Relaxed structures from a DFT study of these cases:
- (diethylamino)trimethylsilane adsorbed on bare Cu(111)
- the reaction SiMe3(NEt2) → C7H18NSi* + H* (by C-H scission; SiMe3(NEt2) = (diethylamino)trimethylsilane) on bare Cu(111)
- the reaction SiMe3(NEt2) → SiMe3* + NEt2* (SiMe3(NEt2) = (diethylamino)trimethylsilane) on bare Cu(111)

They can include metastable forms and reference structures, such as a clean host or a free molecule. Learned potentials proposed many of the starting structures, and made any amorphous part.

A slab (C7Cu64H19NSi), relaxed in r2SCAN+rVV10 with the first 32 atoms held:
92
Lattice="10.07 0 0 -5.035 8.7209 0 0 0 27.5" pbc="T T F"
Cu 0 1.454 6
Cu 2.518 1.454 6
Cu 5.035 1.454 6
Cu 7.552 1.454 6
Cu -1.259 3.634 6
Cu 1.259 3.634 6
Cu 3.776 3.634 6
Cu 6.294 3.634 6
Cu -2.518 5.814 6
Cu 0 5.814 6
Cu 2.518 5.814 6
Cu 5.035 5.814 6
Cu -3.776 7.994 6
Cu -1.259 7.994 6
Cu 1.259 7.994 6
Cu 3.776 7.994 6
Cu 1.259 0.727 8.056
Cu 3.776 0.727 8.056
Cu 6.294 0.727 8.056
Cu 8.811 0.727 8.056
Cu 0 2.907 8.056
Cu 2.518 2.907 8.056
Cu 5.035 2.907 8.056
Cu 7.552 2.907 8.056
Cu -1.259 5.087 8.056
Cu 1.259 5.087 8.056
Cu 3.776 5.087 8.056
Cu 6.294 5.087 8.056
Cu -2.518 7.267 8.056
Cu 0 7.267 8.056
Cu 2.518 7.267 8.056
Cu 5.035 7.267 8.056
Cu 2.509 0.004 10.097
Cu 5.027 0.006 10.099
Cu 7.546 0.003 10.098
Cu 10.064 0.005 10.092
Cu 1.251 2.184 10.098
Cu 3.768 2.184 10.101
Cu 6.285 2.183 10.099
Cu 8.805 2.185 10.098
Cu -0.008 4.37 10.112
Cu 2.511 4.362 10.094
Cu 5.027 4.365 10.099
Cu 7.544 4.364 10.101
Cu -1.261 6.542 10.118
Cu 1.244 6.542 10.116
Cu 3.769 6.546 10.095
Cu 6.286 6.546 10.099
Cu -0.007 1.454 12.132
Cu 2.507 1.46 12.14
Cu 5.024 1.465 12.138
Cu 7.544 1.461 12.132
Cu -1.272 3.633 12.132
Cu 1.257 3.634 12.126
Cu 3.769 3.638 12.14
Cu 6.279 3.637 12.134
Cu -2.536 5.816 12.133
Cu 2.52 5.812 12.119
Cu 5.024 5.819 12.136
Cu -3.788 8.002 12.134
Cu -1.274 8.01 12.129
Cu 1.252 8.011 12.127
Cu 3.775 8 12.128
Cu -0.014 5.81 12.199
H 1.089 7.87 14.289
H -0.664 3.253 14.428
H -2.462 5.69 14.568
H -1.094 7.828 14.571
H 2.131 6.504 14.665
H 2.316 4.088 14.778
C 1.319 7.116 15.071
N 0.129 6.283 15.234
C -2.374 6.35 15.441
H -3.207 7.054 15.406
C -1.065 7.112 15.415
C -0.805 3.414 15.506
H -1.867 3.593 15.677
C 2.086 4.182 15.846
H -0.537 2.475 16.001
H 2.666 8.498 16.019
Si 0.331 4.767 16.114
H 2.201 3.186 16.285
H 2.842 4.831 16.294
H -2.488 5.737 16.337
H -0.994 7.73 16.323
C 1.818 7.868 16.301
H 1.05 8.517 16.723
H 2.153 7.179 17.079
C 0.024 5.008 17.951
H -0.981 5.385 18.154
H 0.734 5.71 18.392
H 0.126 4.056 18.48

A slab (C7Cu64H19NSi), relaxed in r2SCAN+rVV10 with the first 32 atoms held:
92
Lattice="10.07 0 0 -5.035 8.7209 0 0 0 27.5" pbc="T T F"
Cu 0 1.454 6
Cu 2.518 1.454 6
Cu 5.035 1.454 6
Cu 7.552 1.454 6
Cu -1.259 3.634 6
Cu 1.259 3.634 6
Cu 3.776 3.634 6
Cu 6.294 3.634 6
Cu -2.518 5.814 6
Cu 0 5.814 6
Cu 2.518 5.814 6
Cu 5.035 5.814 6
Cu -3.776 7.994 6
Cu -1.259 7.994 6
Cu 1.259 7.994 6
Cu 3.776 7.994 6
Cu 1.259 0.727 8.056
Cu 3.776 0.727 8.056
Cu 6.294 0.727 8.056
Cu 8.811 0.727 8.056
Cu 0 2.907 8.056
Cu 2.518 2.907 8.056
Cu 5.035 2.907 8.056
Cu 7.552 2.907 8.056
Cu -1.259 5.087 8.056
Cu 1.259 5.087 8.056
Cu 3.776 5.087 8.056
Cu 6.294 5.087 8.056
Cu -2.518 7.267 8.056
Cu 0 7.267 8.056
Cu 2.518 7.267 8.056
Cu 5.035 7.267 8.056
Cu 2.508 0.005 10.098
Cu 5.026 0.007 10.099
Cu 7.545 0.003 10.098
Cu 10.064 0.006 10.095
Cu 1.25 2.185 10.097
Cu 3.767 2.185 10.098
Cu 6.285 2.185 10.099
Cu 8.805 2.185 10.097
Cu -0.008 4.373 10.118
Cu 2.511 4.366 10.1
Cu 5.026 4.367 10.097
Cu 7.544 4.364 10.098
Cu -1.26 6.543 10.113
Cu 1.246 6.543 10.112
Cu 3.768 6.546 10.098
Cu 6.284 6.548 10.094
Cu -0.008 1.456 12.135
Cu 2.509 1.46 12.139
Cu 5.022 1.464 12.136
Cu 7.542 1.459 12.131
Cu -1.273 3.63 12.124
Cu 1.256 3.631 12.13
Cu 3.769 3.638 12.137
Cu 6.275 3.638 12.13
Cu -2.539 5.826 12.118
Cu 2.516 5.822 12.131
Cu 5.028 5.821 12.136
Cu -3.787 8.002 12.138
Cu -1.274 8.007 12.131
Cu 1.251 8.008 12.13
Cu 3.772 8.003 12.132
Cu -0.005 5.832 12.198
H -1.147 3.809 14.29
H 0.932 8.257 14.449
H 1.038 3.786 14.596
H 2.455 5.902 14.569
H -2.152 5.202 14.662
H -2.233 7.673 14.737
C -1.357 4.57 15.07
N -0.146 5.374 15.229
C 1.026 4.516 15.426
H 3.168 4.525 15.415
C 2.352 5.249 15.445
C 0.902 8.199 15.545
C -2.035 7.539 15.808
H 5.596 0.456 15.902
H 1.924 8.052 15.896
H 7.328 3.228 16.021
Si -0.309 6.893 16.113
H -2.819 6.896 16.213
C -1.878 3.835 16.302
H 0.936 3.92 16.347
H 2.479 5.863 16.338
H -2.136 8.522 16.276
H -1.127 3.167 16.726
H -2.193 4.535 17.078
C -0.05 6.64 17.956
H 0.913 6.17 18.171
H -0.828 6.014 18.4
H -0.063 7.603 18.474

A slab (C7Cu64H19NSi), relaxed in r2SCAN+rVV10 with the first 32 atoms held:
92
Lattice="10.07 0 0 -5.035 8.7209 0 0 0 27.5" pbc="T T F"
Cu 0 1.454 6
Cu 2.518 1.454 6
Cu 5.035 1.454 6
Cu 7.552 1.454 6
Cu -1.259 3.634 6
Cu 1.259 3.634 6
Cu 3.776 3.634 6
Cu 6.294 3.634 6
Cu -2.518 5.814 6
Cu 0 5.814 6
Cu 2.518 5.814 6
Cu 5.035 5.814 6
Cu -3.776 7.994 6
Cu -1.259 7.994 6
Cu 1.259 7.994 6
Cu 3.776 7.994 6
Cu 1.259 0.727 8.056
Cu 3.776 0.727 8.056
Cu 6.294 0.727 8.056
Cu 8.811 0.727 8.056
Cu 0 2.907 8.056
Cu 2.518 2.907 8.056
Cu 5.035 2.907 8.056
Cu 7.552 2.907 8.056
Cu -1.259 5.087 8.056
Cu 1.259 5.087 8.056
Cu 3.776 5.087 8.056
Cu 6.294 5.087 8.056
Cu -2.518 7.267 8.056
Cu 0 7.267 8.056
Cu 2.518 7.267 8.056
Cu 5.035 7.267 8.056
Cu 2.511 0.004 10.106
Cu 5.023 0.003 10.106
Cu 7.545 0.005 10.098
Cu 10.06 0.006 10.097
Cu 1.249 2.184 10.101
Cu 3.767 2.184 10.101
Cu 6.287 2.184 10.097
Cu 8.803 2.183 10.1
Cu -0.008 4.362 10.098
Cu 2.509 4.364 10.101
Cu 5.027 4.364 10.1
Cu 7.543 4.363 10.099
Cu -1.268 6.548 10.107
Cu 1.251 6.545 10.098
Cu 3.768 6.546 10.099
Cu 6.284 6.544 10.1
Cu -0.011 1.458 12.143
Cu 2.505 1.465 12.137
Cu 5.029 1.466 12.13
Cu 7.542 1.459 12.14
Cu -1.27 3.635 12.134
Cu 1.25 3.637 12.139
Cu 3.765 3.639 12.141
Cu 6.281 3.636 12.139
Cu -2.532 5.812 12.13
Cu -0.007 5.814 12.125
Cu 2.509 5.817 12.135
Cu 5.019 5.817 12.135
Cu -3.797 8.001 12.128
Cu 1.255 7.999 12.127
Cu 3.767 8 12.139
Cu -1.272 8 12.16
H -1.401 7.904 14.222
H 0.161 4.616 14.631
H -3.409 6.77 14.739
H 1.793 7.286 14.669
H 3.109 1.495 14.911
H -2.532 5.248 14.924
H -0.081 8.67 15.098
C -1.086 8.268 15.249
C -3.107 6.007 15.464
H 1.955 0.364 15.614
C 3.002 0.676 15.63
C 0.3 4.546 15.717
H 6.05 5.538 15.839
C 1.891 7.155 15.754
H 1.21 3.963 15.889
H 2.8 6.569 15.919
H -0.542 3.972 16.116
N -1.017 7.185 16.192
H 2.045 8.142 16.198
Si 0.428 6.254 16.481
H 3.239 1.056 16.628
C -2.291 6.605 16.606
H -2.893 7.358 17.128
H -2.082 5.825 17.344
C 0.663 6.055 18.327
H 1.551 5.454 18.538
H -0.185 5.555 18.801
H 0.789 7.025 18.812

A slab (C7Cu64H19NSi), relaxed in r2SCAN+rVV10 with the first 32 atoms held:
92
Lattice="10.07 0 0 -5.035 8.7209 0 0 0 27.5" pbc="T T F"
Cu 0 1.454 6
Cu 2.518 1.454 6
Cu 5.035 1.454 6
Cu 7.552 1.454 6
Cu -1.259 3.634 6
Cu 1.259 3.634 6
Cu 3.776 3.634 6
Cu 6.294 3.634 6
Cu -2.518 5.814 6
Cu 0 5.814 6
Cu 2.518 5.814 6
Cu 5.035 5.814 6
Cu -3.776 7.994 6
Cu -1.259 7.994 6
Cu 1.259 7.994 6
Cu 3.776 7.994 6
Cu 1.259 0.727 8.056
Cu 3.776 0.727 8.056
Cu 6.294 0.727 8.056
Cu 8.811 0.727 8.056
Cu 0 2.907 8.056
Cu 2.518 2.907 8.056
Cu 5.035 2.907 8.056
Cu 7.552 2.907 8.056
Cu -1.259 5.087 8.056
Cu 1.259 5.087 8.056
Cu 3.776 5.087 8.056
Cu 6.294 5.087 8.056
Cu -2.518 7.267 8.056
Cu 0 7.267 8.056
Cu 2.518 7.267 8.056
Cu 5.035 7.267 8.056
Cu 2.507 0.006 10.097
Cu 5.03 0.006 10.097
Cu 7.547 0.005 10.098
Cu 10.059 0.006 10.098
Cu 1.249 2.185 10.1
Cu 3.768 2.185 10.103
Cu 6.287 2.182 10.099
Cu 8.805 2.182 10.098
Cu -0.007 4.368 10.108
Cu 2.509 4.365 10.103
Cu 5.026 4.364 10.101
Cu 7.545 4.364 10.101
Cu -1.265 6.543 10.107
Cu 1.251 6.543 10.104
Cu 3.767 6.547 10.097
Cu 6.285 6.545 10.101
Cu -0.008 1.458 12.146
Cu 2.506 1.461 12.141
Cu 5.026 1.462 12.137
Cu 7.546 1.459 12.14
Cu -1.267 3.628 12.13
Cu 1.254 3.634 12.14
Cu 3.765 3.638 12.146
Cu 6.279 3.633 12.133
Cu -2.531 5.814 12.129
Cu 2.514 5.819 12.139
Cu 5.016 5.818 12.131
Cu -3.791 8.007 12.128
Cu -1.271 8.013 12.119
Cu 1.256 8.004 12.127
Cu 3.768 8 12.141
Cu -0.003 5.821 12.154
H -2.442 5.562 14.213
H -0.056 6.055 14.217
H 4.791 0.822 14.56
H -3.336 6.986 14.736
H 1.823 0.634 15.084
C -2.693 6.178 15.106
H -1.026 3.965 15.179
C -0.26 5.996 15.328
H 0.711 4.082 15.418
H 5.674 4.931 15.544
H 6.007 0.138 15.639
C 5.023 0.613 15.612
N -1.463 6.728 15.632
C -0.247 4.523 15.706
H 0.593 6.503 15.788
C 2.029 0.448 16.144
H 5.108 1.576 16.124
C 6.563 5.308 16.06
H 7.14 4.459 16.424
Si -1.37 8.303 16.382
H 2.058 1.419 16.644
H -3.85 8.611 16.558
H -0.391 4.392 16.781
H 6.237 5.894 16.922
C -0.993 8.096 18.204
H -0.072 7.525 18.349
H 4.173 0.341 18.698
H -1.796 7.56 18.715

A slab (C7Cu64H19NSi), relaxed in r2SCAN+rVV10 with the first 32 atoms held:
92
Lattice="10.07 0 0 -5.035 8.7209 0 0 0 27.5" pbc="T T F"
Cu 0 1.454 6
Cu 2.518 1.454 6
Cu 5.035 1.454 6
Cu 7.552 1.454 6
Cu -1.259 3.634 6
Cu 1.259 3.634 6
Cu 3.776 3.634 6
Cu 6.294 3.634 6
Cu -2.518 5.814 6
Cu 0 5.814 6
Cu 2.518 5.814 6
Cu 5.035 5.814 6
Cu -3.776 7.994 6
Cu -1.259 7.994 6
Cu 1.259 7.994 6
Cu 3.776 7.994 6
Cu 1.259 0.727 8.056
Cu 3.776 0.727 8.056
Cu 6.294 0.727 8.056
Cu 8.811 0.727 8.056
Cu 0 2.907 8.056
Cu 2.518 2.907 8.056
Cu 5.035 2.907 8.056
Cu 7.552 2.907 8.056
Cu -1.259 5.087 8.056
Cu 1.259 5.087 8.056
Cu 3.776 5.087 8.056
Cu 6.294 5.087 8.056
Cu -2.518 7.267 8.056
Cu 0 7.267 8.056
Cu 2.518 7.267 8.056
Cu 5.035 7.267 8.056
Cu 2.511 0.003 10.106
Cu 5.024 0.002 10.104
Cu 7.546 0.006 10.099
Cu 10.061 0.006 10.098
Cu 1.248 2.186 10.097
Cu 3.767 2.186 10.098
Cu 6.288 2.186 10.098
Cu 8.804 2.186 10.102
Cu -0.008 4.364 10.098
Cu 2.508 4.365 10.101
Cu 5.026 4.365 10.101
Cu 7.545 4.364 10.099
Cu -1.268 6.548 10.107
Cu 1.251 6.544 10.1
Cu 3.768 6.546 10.1
Cu 6.285 6.545 10.101
Cu -0.01 1.459 12.141
Cu 2.501 1.466 12.128
Cu 5.026 1.465 12.122
Cu 7.544 1.46 12.139
Cu -1.269 3.64 12.14
Cu 1.247 3.639 12.14
Cu 3.765 3.641 12.139
Cu 6.284 3.643 12.137
Cu -2.532 5.815 12.136
Cu -0.009 5.812 12.131
Cu 2.511 5.818 12.136
Cu 5.022 5.819 12.141
Cu -3.796 8 12.131
Cu 1.256 8 12.126
Cu 3.767 8 12.139
Cu -1.27 8 12.159
H -1.166 7.954 14.224
H 6.851 1.326 14.614
H 3.994 2.534 14.657
H 0.231 6.145 14.77
H -3.373 7.098 14.92
H 1.61 7.237 14.922
H 2.912 0.439 15.076
C -1.576 8.229 15.245
C 0.948 6.568 15.481
H -2.086 6.145 15.648
C -2.552 7.132 15.642
C 6.91 1.471 15.7
C 4.086 2.632 15.746
H 7.347 2.459 15.872
H 4.505 3.623 15.941
H 1.548 5.738 15.865
H 7.609 0.726 16.09
H 3.078 2.606 16.169
N -0.518 8.475 16.186
Si 5.208 1.329 16.471
H -2.967 7.328 16.634
C 0.247 7.308 16.615
H -0.404 6.612 17.158
H 0.995 7.645 17.339
C 5.374 1.596 18.316
H 5.83 2.568 18.52
H 6.002 0.838 18.79
H 4.397 1.571 18.803

A slab (C7Cu64H19NSi), relaxed in r2SCAN+rVV10 with the first 32 atoms held:
92
Lattice="10.07 0 0 -5.035 8.7209 0 0 0 27.5" pbc="T T F"
Cu 0 1.454 6
Cu 2.518 1.454 6
Cu 5.035 1.454 6
Cu 7.552 1.454 6
Cu -1.259 3.634 6
Cu 1.259 3.634 6
Cu 3.776 3.634 6
Cu 6.294 3.634 6
Cu -2.518 5.814 6
Cu 0 5.814 6
Cu 2.518 5.814 6
Cu 5.035 5.814 6
Cu -3.776 7.994 6
Cu -1.259 7.994 6
Cu 1.259 7.994 6
Cu 3.776 7.994 6
Cu 1.259 0.727 8.056
Cu 3.776 0.727 8.056
Cu 6.294 0.727 8.056
Cu 8.811 0.727 8.056
Cu 0 2.907 8.056
Cu 2.518 2.907 8.056
Cu 5.035 2.907 8.056
Cu 7.552 2.907 8.056
Cu -1.259 5.087 8.056
Cu 1.259 5.087 8.056
Cu 3.776 5.087 8.056
Cu 6.294 5.087 8.056
Cu -2.518 7.267 8.056
Cu 0 7.267 8.056
Cu 2.518 7.267 8.056
Cu 5.035 7.267 8.056
Cu 2.507 0.006 10.097
Cu 5.036 0.001 10.104
Cu 10.059 0.005 10.09
Cu -1.268 2.203 10.119
Cu 1.248 2.184 10.099
Cu 3.768 2.184 10.099
Cu 6.286 2.182 10.094
Cu -0.006 4.365 10.095
Cu 2.507 4.367 10.098
Cu 5.024 4.368 10.098
Cu 7.545 4.365 10.096
Cu -3.766 6.535 10.12
Cu -1.267 6.545 10.092
Cu 1.233 6.544 10.128
Cu 3.768 6.548 10.091
Cu 2.503 8.72 10.103
Cu -0.01 1.458 12.134
Cu 2.503 1.461 12.137
Cu 5.024 1.462 12.131
Cu 7.54 1.46 12.13
Cu 1.265 3.627 12.137
Cu 3.764 3.641 12.139
Cu 6.264 3.631 12.12
Cu 2.51 5.817 12.122
Cu 5.025 5.822 12.133
Cu -3.788 8 12.135
Cu -1.272 8.019 12.11
Cu 3.771 8.003 12.12
Cu -1.268 3.639 12.192
Cu -2.53 5.819 12.195
Cu -0.014 5.816 12.183
Cu 1.254 7.999 12.215
H -1.265 5.101 13.136
H 4.806 1.327 14.394
H 0.357 7.232 14.639
H 9.218 0.64 14.683
H 6.946 3.053 14.697
H 3.354 7.183 14.819
H -1.519 7.963 14.77
H 2.228 5.839 14.869
C 1.254 7.708 15.013
C 2.429 6.832 15.274
C 4.841 0.857 15.402
N 6.146 0.192 15.54
H 2.735 0.579 15.576
C -1.401 8.681 15.587
C 9.148 0.757 15.771
C 7.09 2.984 15.781
H -0.259 1.587 16.036
H 7.965 3.597 16.017
H 4.815 1.672 16.126
H 4.496 8.574 16.245
Si 7.433 1.231 16.3
H 6.225 3.437 16.267
H 2.598 6.751 16.357
H -1.353 8.14 16.536
C 7.189 1.004 18.136
H 6.165 1.24 18.435
H 2.369 8.701 18.449
H 7.857 1.67 18.69

A slab (C7Cu64H19NSi), relaxed in r2SCAN+rVV10 with the first 32 atoms held:
92
Lattice="10.07 0 0 -5.035 8.7209 0 0 0 27.5" pbc="T T F"
Cu 0 1.454 6
Cu 2.518 1.454 6
Cu 5.035 1.454 6
Cu 7.552 1.454 6
Cu -1.259 3.634 6
Cu 1.259 3.634 6
Cu 3.776 3.634 6
Cu 6.294 3.634 6
Cu -2.518 5.814 6
Cu 0 5.814 6
Cu 2.518 5.814 6
Cu 5.035 5.814 6
Cu -3.776 7.994 6
Cu -1.259 7.994 6
Cu 1.259 7.994 6
Cu 3.776 7.994 6
Cu 1.259 0.727 8.056
Cu 3.776 0.727 8.056
Cu 6.294 0.727 8.056
Cu 8.811 0.727 8.056
Cu 0 2.907 8.056
Cu 2.518 2.907 8.056
Cu 5.035 2.907 8.056
Cu 7.552 2.907 8.056
Cu -1.259 5.087 8.056
Cu 1.259 5.087 8.056
Cu 3.776 5.087 8.056
Cu 6.294 5.087 8.056
Cu -2.518 7.267 8.056
Cu 0 7.267 8.056
Cu 2.518 7.267 8.056
Cu 5.035 7.267 8.056
Cu 7.538 0.008 10.071
Cu 10.052 0.006 10.085
Cu 1.243 2.17 10.098
Cu 3.773 2.184 10.09
Cu 6.301 2.175 10.114
Cu 8.792 2.183 10.089
Cu -2.525 4.398 10.141
Cu -0.007 4.356 10.082
Cu 2.517 4.359 10.09
Cu 5.03 4.36 10.091
Cu -3.765 6.535 10.118
Cu -1.273 6.546 10.14
Cu 1.26 6.551 10.086
Cu 3.775 6.566 10.109
Cu -2.505 8.713 10.116
Cu -0.029 8.709 10.14
Cu -0.019 1.468 12.147
Cu 2.514 1.467 12.113
Cu 5.017 1.464 12.124
Cu -1.263 3.625 12.107
Cu 1.269 3.615 12.123
Cu 3.778 3.634 12.137
Cu 6.29 3.637 12.133
Cu 0.068 5.772 12.068
Cu 2.535 5.8 12.114
Cu 5.021 5.809 12.11
Cu -3.842 8.027 12.066
Cu 1.27 7.993 12.114
Cu 7.555 1.431 12.186
Cu 3.738 8.031 12.19
Cu -2.522 5.816 12.315
Cu -1.245 7.994 12.291
N -1.848 6.916 13.878
H -0.085 5.771 14.047
H -3.641 7.99 14.102
Si 8.192 0.452 14.387
C -0.811 6.28 14.71
C -2.848 7.564 14.744
H 5.717 0.471 14.842
H 0.463 1.336 14.79
H 4.291 6.938 14.849
H 6.361 2.109 14.914
H 2.537 6.793 14.907
H 3.174 0.748 15.005
H -0.749 2.594 14.967
C 6.575 1.067 15.163
C -0.542 1.541 15.164
H -1.994 4.54 15.184
H -0.218 7.038 15.24
C 3.376 7.449 15.154
H -3.358 6.811 15.359
C -2.3 8.677 15.623
C -1.333 5.246 15.696
H -0.497 4.691 16.126
H 1.935 0.39 16.223
H 3.402 7.579 16.244
H 6.668 0.983 16.253
H -0.541 1.388 16.25
H -1.532 8.318 16.311
H -1.887 5.7 16.519
